Relaxed structures: Pm-3m ScPt3(110) on Fm-3m Na2O(110)

1 cell of ScPt3(110) on 1 of Na2O(110), with [001] along [1-10]; the film is strained by −2.8% and −2.8% in the plane and +3.1% along its normal. The learned potential PET-MAD placed the film on the substrate, for up to three pairs of terminations. DFT then relaxed up to 6 Å on each side of the interface, with the rest of the substrate held and the rest of the film rigid, and the same atoms of each slab alone.

The interface (20 Na, 10 O, 15 Pt and 5 Sc atoms), relaxed in r2SCAN+rVV10:
50
Lattice="3.8615 0 0 0 5.461 0 0 0 46.08" pbc="T T F"
Na 0.003 1.464 6.962
Na 0.002 3.99 6.965
O 1.933 2.729 7.117
Na 1.932 1.36 8.938
Na 1.931 4.098 8.937
O 0 5.46 8.853
Na 0 1.367 10.848
Na 0 4.093 10.848
O 1.932 2.73 10.866
O 0 0 12.768
Na 1.931 1.365 12.768
Na 1.931 4.096 12.768
Na 0 1.365 14.698
O 1.931 2.731 14.698
Na 0 4.096 14.698
O 0 0 16.629
Na 1.931 1.365 16.629
Na 1.931 4.096 16.629
Na 0 1.365 18.56
O 1.931 2.731 18.56
Na 0 4.096 18.56
Na 1.93 1.363 20.493
Na 1.93 4.097 20.493
O 3.861 5.46 20.492
Na 3.86 1.379 22.423
O 1.929 2.728 22.422
Na 3.86 4.077 22.422
O 3.86 5.457 24.279
Na 1.93 1.434 24.41
Na 1.929 4.018 24.411
Sc 3.86 5.457 26.269
Pt 3.86 2.726 26.508
Pt 1.929 1.334 27.682
Pt 1.929 4.118 27.682
Sc 3.86 2.726 29.228
Pt 3.86 5.456 29.185
Pt 1.929 1.356 30.637
Pt 1.929 4.095 30.637
Pt 3.86 2.726 32.068
Sc 3.86 5.456 32.068
Pt 1.929 1.36 33.516
Pt 1.929 4.091 33.516
Sc 3.861 2.726 34.934
Pt 3.86 5.458 34.942
Pt 1.929 1.364 36.355
Pt 1.93 4.09 36.354
Pt 0 2.729 37.793
Sc 0 5.46 37.857
Pt 1.93 1.349 39.174
Pt 1.931 4.111 39.172

The slab of Fm-3m Na2O(110) alone (20 Na and 10 O atoms), relaxed in r2SCAN+rVV10:
30
Lattice="3.8615 0 0 0 5.461 0 0 0 30.72" pbc="T T F"
Na 0.003 1.464 6.659
Na 0.002 3.99 6.662
O 1.933 2.729 6.814
O 0 5.46 8.55
Na 1.932 1.36 8.635
Na 1.931 4.098 8.633
Na 0 1.367 10.545
Na 0 4.093 10.545
O 1.932 2.73 10.562
O 0 0 12.465
Na 1.931 1.365 12.465
Na 1.931 4.096 12.465
Na 0 1.365 14.395
O 1.931 2.731 14.395
Na 0 4.096 14.395
O 0 0 16.326
Na 1.931 1.365 16.326
Na 1.931 4.096 16.326
Na 0 1.365 18.257
O 1.931 2.731 18.257
Na 0 4.096 18.257
O 3.861 0 20.17
Na 1.93 1.363 20.198
Na 1.93 4.098 20.197
Na 3.861 1.372 22.113
Na 3.861 4.088 22.113
O 1.93 2.73 22.184
O 0 5.46 23.926
Na 1.93 1.26 24.078
Na 1.931 4.197 24.077

The strained slab of Pm-3m ScPt3(110) alone (15 Pt and 5 Sc atoms), relaxed in r2SCAN+rVV10:
20
Lattice="3.8615 0 0 0 5.461 0 0 0 25.92" pbc="T T F"
Sc 3.86 5.456 6.568
Pt 3.86 2.725 6.669
Pt 1.929 1.339 7.848
Pt 1.929 4.111 7.849
Pt 3.86 5.456 9.349
Sc 3.86 2.725 9.392
Pt 1.929 1.355 10.815
Pt 1.929 4.095 10.814
Pt 3.86 2.725 12.244
Sc 3.86 5.455 12.244
Pt 1.929 1.359 13.692
Pt 1.929 4.09 13.692
Sc 3.861 2.725 15.11
Pt 3.861 5.457 15.119
Pt 1.93 1.363 16.532
Pt 1.931 4.089 16.531
Pt 0.001 2.728 17.97
Sc 0 5.459 18.033
Pt 1.931 4.11 19.348
Pt 1.93 1.348 19.35

The interface (20 Na, 10 O, 15 Pt and 5 Sc atoms), relaxed in r2SCAN+rVV10:
50
Lattice="3.8615 0 0 0 5.461 0 0 0 46.08" pbc="T T F"
Na 0.003 1.464 6.99
Na 0.002 3.99 6.993
O 1.933 2.729 7.145
O 0 5.46 8.881
Na 1.932 1.36 8.967
Na 1.931 4.098 8.965
Na 0 1.367 10.876
O 1.932 2.73 10.894
Na 0 4.093 10.877
O 0 0 12.796
Na 1.931 1.365 12.796
Na 1.931 4.096 12.796
Na 0 1.365 14.727
O 1.931 2.731 14.727
Na 0 4.096 14.727
O 0 0 16.657
Na 1.931 1.365 16.657
Na 1.931 4.096 16.657
Na 0 1.365 18.588
O 1.931 2.731 18.588
Na 0 4.096 18.588
O 0.001 0.002 20.521
Na 1.932 1.362 20.518
Na 1.932 4.102 20.509
Na 0.002 1.408 22.437
O 1.933 2.735 22.443
Na 0.002 4.066 22.416
O 0.003 0.013 24.223
Na 1.934 4.101 24.372
Na 1.934 1.4 24.479
Pt 0.004 5.446 26.278
Pt 0.004 2.726 26.385
Sc 1.935 4.073 27.716
Pt 1.935 1.35 27.764
Pt 0.004 5.423 29.121
Pt 0.004 2.695 29.206
Sc 1.935 1.34 30.597
Pt 1.935 4.087 30.605
Pt 0.004 2.723 32.03
Pt 0.004 5.453 32.03
Pt 1.935 1.358 33.479
Sc 1.935 4.088 33.479
Pt 0.004 2.726 34.911
Pt 0.004 5.451 34.91
Sc 1.933 1.358 36.335
Pt 1.936 4.091 36.383
Pt 0.004 2.738 37.862
Pt 0.004 5.437 37.863
Pt 1.938 1.355 39.08
Sc 1.934 4.089 39.154

The strained slab of Pm-3m ScPt3(110) alone (15 Pt and 5 Sc atoms), relaxed in r2SCAN+rVV10:
20
Lattice="3.8615 0 0 0 5.461 0 0 0 25.92" pbc="T T F"
Pt 0.007 2.742 6.563
Pt 0.007 5.435 6.562
Sc 1.937 4.088 7.888
Pt 1.937 1.357 7.954
Pt 0.006 2.715 9.385
Pt 0.006 5.46 9.385
Sc 1.937 1.357 10.813
Pt 1.937 4.087 10.805
Pt 0.006 2.721 12.228
Pt 0.006 5.452 12.228
Pt 1.937 1.356 13.676
Sc 1.937 4.087 13.676
Pt 0.006 2.724 15.108
Pt 0.006 5.449 15.108
Sc 1.935 1.357 16.532
Pt 1.938 4.089 16.581
Pt 0.006 2.737 18.059
Pt 0.006 5.436 18.06
Pt 1.94 1.354 19.277
Sc 1.936 4.088 19.352
